Relaxed structures: Pnma Sb2Se3(100) on I-42d ZnSnP2(110)

2 cells of Sb2Se3(100) on 2 of ZnSnP2(110), with [010] along [1-10]; the film is strained by −0.2% and −3.0% in the plane and +2.1% along its normal. The learned potential PET-MAD placed the film on the substrate, for up to three pairs of terminations. DFT then relaxed up to 6 Å on each side of the interface, with the rest of the substrate held and the rest of the film rigid, and the same atoms of each slab alone.

The interface (48 P, 32 Sb, 48 Se, 24 Sn and 24 Zn atoms), relaxed in r2SCAN+rVV10:
176
Lattice="4.5909 6.5062 0 -9.2205 6.5062 0 0 0 61.44" pbc="T T F"
P 1.235 3.892 6.837
P -1.08 10.398 6.837
P -1.019 0.788 6.901
P -3.334 7.294 6.901
Zn -0.829 3.083 7.495
Sn -5.507 6.217 7.461
Sn 1.399 6.217 7.461
Zn -3.144 9.589 7.495
Zn 2.241 3.29 8.933
Zn -0.074 9.797 8.933
P -2.381 3.985 8.988
Sn -9.19 6.495 9.048
Sn -2.284 6.495 9.048
P -4.696 10.491 8.988
P -6.864 7.426 9.158
P 0.041 7.426 9.158
P -5.707 4.122 10.947
P 1.199 4.122 10.947
Sn -1.162 3.244 11.064
Zn -5.755 6.502 11.073
Zn 1.151 6.502 11.073
P -3.501 7.238 11.146
P 3.405 7.238 11.146
Sn -3.476 9.75 11.064
Zn 0 0 13.047
Sn -4.61 3.253 13.047
Sn 2.296 3.253 13.047
Zn -2.315 6.506 13.047
P -6.97 7.248 12.96
P -0.065 7.248 12.96
P -2.26 4.138 13.134
P -4.575 10.644 13.134
P -1.102 0.884 14.95
Zn -1.157 3.253 15.037
Sn -5.768 6.506 15.037
Sn 1.138 6.506 15.037
P -3.417 7.391 14.95
Zn -3.472 9.759 15.037
P 1.093 3.995 15.124
P -1.222 10.502 15.124
P -2.36 3.995 16.941
P -4.675 10.502 16.941
Sn 0 0 17.028
Zn -4.61 3.253 17.028
Zn 2.296 3.253 17.028
Sn -2.315 6.506 17.028
P -6.87 7.391 17.115
P 0.036 7.391 17.115
P -5.713 4.138 18.932
P 1.193 4.138 18.932
Sn -1.157 3.253 19.019
Zn -5.768 6.506 19.019
Zn 1.138 6.506 19.019
Sn -3.472 9.759 19.019
P -3.518 7.248 19.106
P 3.388 7.248 19.106
P -6.97 7.248 20.922
P -0.065 7.248 20.922
Zn 0 0 21.009
Sn -4.61 3.253 21.009
Sn 2.296 3.253 21.009
Zn -2.315 6.506 21.009
P -2.26 4.138 21.096
P -4.575 10.644 21.096
P -1.102 0.884 22.913
P -3.417 7.391 22.913
Zn -1.157 3.253 23
Sn -5.768 6.506 23
Sn 1.138 6.506 23
Zn -3.472 9.759 23
P 1.093 3.995 23.087
P -1.222 10.502 23.087
P -2.391 3.994 24.848
P -4.648 10.466 24.94
Sn -2.315 6.504 24.98
Zn -6.903 9.759 24.99
Zn -0.042 9.752 24.964
Sn -4.62 12.978 24.98
P -6.869 7.394 25.095
P 0.046 7.387 25.128
P -5.771 4.205 26.818
Sn -1.067 3.282 26.857
P 1.286 4.079 26.924
Zn 1.192 6.412 27.011
Zn -5.814 6.575 27.078
P -3.534 7.232 27.074
P 3.411 7.257 27.053
Sn -3.511 9.752 27.097
Sn -4.354 3.204 28.595
Zn -8.952 6.398 28.681
Zn -2.197 6.301 28.752
P -0.039 7.237 28.935
P -2.04 3.979 29.033
P -6.926 7.428 29.04
P -4.783 10.65 29.14
Sn 1.874 3.507 29.398
Se -1.129 10.401 30.715
Se -3.474 7.206 30.798
Se 0.887 6.977 31.015
Sb -6.08 6.646 31.34
Sb -3.85 9.905 31.597
Se -2.177 3.873 32.082
Sb 0.278 9.091 32.687
Se -6.301 9.142 32.75
Se -4.215 12.539 32.773
Sb -2.386 6.284 33.166
Sb 2.141 5.519 33.914
Sb -0.229 2.42 33.966
Se -4.663 5.716 34.233
Se -2.734 9.096 34.265
Se 2.003 8.009 34.888
Sb -5.093 8.318 35.062
Se -0.137 4.816 35.159
Sb -3.367 11.959 35.212
Se -5.791 11.215 36.014
Se 1.016 1.478 36.068
Se -2.35 6.483 37.11
Se -0.054 9.736 37.11
Sb -2.045 3.842 37.908
Sb 0.251 7.095 37.908
Se -5.847 6.522 38.111
Se -3.552 9.775 38.111
Se 0.66 4.359 39.062
Se 2.956 7.613 39.062
Sb -3.597 7.364 39.322
Sb -1.302 10.617 39.322
Sb -7.866 7.952 40.026
Sb -5.571 11.206 40.026
Se -2.92 4.466 40.289
Se -0.625 7.719 40.289
Se -5.631 8.813 41.251
Se -3.335 12.067 41.251
Sb -0.208 4.968 41.452
Sb 2.087 8.222 41.452
Se 0.098 2.337 42.241
Se 2.393 5.59 42.241
Se -3.363 7.221 43.228
Se -1.068 10.474 43.228
Sb -5.966 6.6 44.031
Sb -3.67 9.853 44.031
Se -2.159 3.922 44.232
Se 0.137 7.175 44.232
Se -6.38 9.338 45.183
Se -4.085 12.591 45.183
Sb -2.115 6.33 45.438
Sb 0.181 9.583 45.438
Sb -0.142 2.49 46.152
Sb 2.153 5.743 46.152
Se -5.091 5.979 46.412
Se -2.795 9.232 46.412
Se -0.085 4.888 47.368
Se 2.21 8.142 47.368
Sb -5.515 8.715 47.567
Sb -3.219 11.968 47.567
Se 1.112 1.6 48.364
Se 3.408 4.853 48.364
Se -2.35 6.483 49.353
Se -0.054 9.736 49.353
Sb -2.031 3.8 50.192
Sb 0.265 7.053 50.192
Se -5.898 6.555 50.431
Se -3.603 9.808 50.431
Se 0.677 4.35 51.349
Se 2.972 7.603 51.349
Sb -3.56 7.331 51.56
Sb -1.265 10.585 51.56
Se -2.963 4.485 52.511
Se -0.668 7.738 52.511
Sb -7.702 7.833 52.517
Sb -5.406 11.086 52.517
Sb -0.152 4.932 53.724
Sb 2.143 8.185 53.724
Se -5.53 8.736 53.772
Se -3.235 11.989 53.772
Se 0.056 2.356 54.64
Se 2.352 5.609 54.64

The strained slab of Pnma Sb2Se3(100) alone (32 Sb and 48 Se atoms), relaxed in r2SCAN+rVV10:
80
Lattice="4.5909 6.5062 0 -9.2205 6.5062 0 0 0 38.4" pbc="T T F"
Se -3.383 7.178 7.334
Se -1.088 10.432 7.336
Se -2.056 3.806 8.196
Sb -5.886 6.507 8.245
Se 0.24 7.059 8.196
Sb -3.591 9.759 8.245
Se -6.392 9.3 9.45
Se -4.095 12.552 9.45
Sb -1.927 6.151 9.455
Sb 0.369 9.403 9.456
Sb -0.074 2.405 10.397
Sb 2.222 5.657 10.398
Se -5.065 5.927 10.615
Se -2.77 9.181 10.615
Se -0.117 4.873 11.519
Se 2.178 8.126 11.519
Sb -5.47 8.637 11.778
Sb -3.175 11.89 11.779
Se -8.1 8.067 12.606
Se -5.805 11.321 12.606
Se -2.331 6.445 13.558
Se -0.036 9.698 13.558
Sb -2.026 3.804 14.357
Sb 0.269 7.057 14.357
Se -5.829 6.484 14.559
Se -3.533 9.738 14.559
Se 0.679 4.322 15.511
Se 2.974 7.575 15.511
Sb -3.579 7.327 15.77
Sb -1.283 10.58 15.77
Sb -7.847 7.915 16.474
Sb -5.552 11.168 16.474
Se -2.901 4.428 16.737
Se -0.606 7.681 16.737
Se -5.612 8.776 17.699
Se -3.316 12.029 17.699
Sb -0.189 4.931 17.9
Sb 2.106 8.184 17.9
Se 0.116 2.299 18.689
Se 2.412 5.552 18.689
Se -3.345 7.183 19.676
Se -1.049 10.436 19.676
Sb -5.947 6.562 20.479
Sb -3.651 9.815 20.479
Se -2.14 3.884 20.68
Se 0.156 7.137 20.68
Se -6.361 9.3 21.631
Se -4.066 12.553 21.631
Sb -2.096 6.292 21.886
Sb 0.2 9.545 21.886
Sb -0.123 2.453 22.6
Sb 2.172 5.706 22.6
Se -5.072 5.941 22.86
Se -2.776 9.194 22.86
Se -0.067 4.851 23.817
Se 2.229 8.104 23.817
Sb -5.496 8.677 24.015
Sb -3.201 11.931 24.015
Se -8.089 8.068 24.812
Se -5.794 11.321 24.812
Se -2.331 6.445 25.801
Se -0.036 9.698 25.801
Sb -2.012 3.762 26.64
Sb 0.284 7.015 26.64
Se -5.879 6.518 26.879
Se -3.584 9.771 26.879
Se 0.696 4.312 27.797
Se 2.991 7.565 27.797
Sb -3.541 7.294 28.008
Sb -1.246 10.547 28.008
Se -2.944 4.447 28.959
Se -0.649 7.7 28.959
Sb -7.683 7.795 28.965
Sb -5.388 11.048 28.965
Sb -0.133 4.894 30.172
Sb 2.162 8.147 30.172
Se -5.512 8.698 30.22
Se -3.216 11.951 30.22
Se 0.075 2.318 31.088
Se 2.371 5.571 31.088
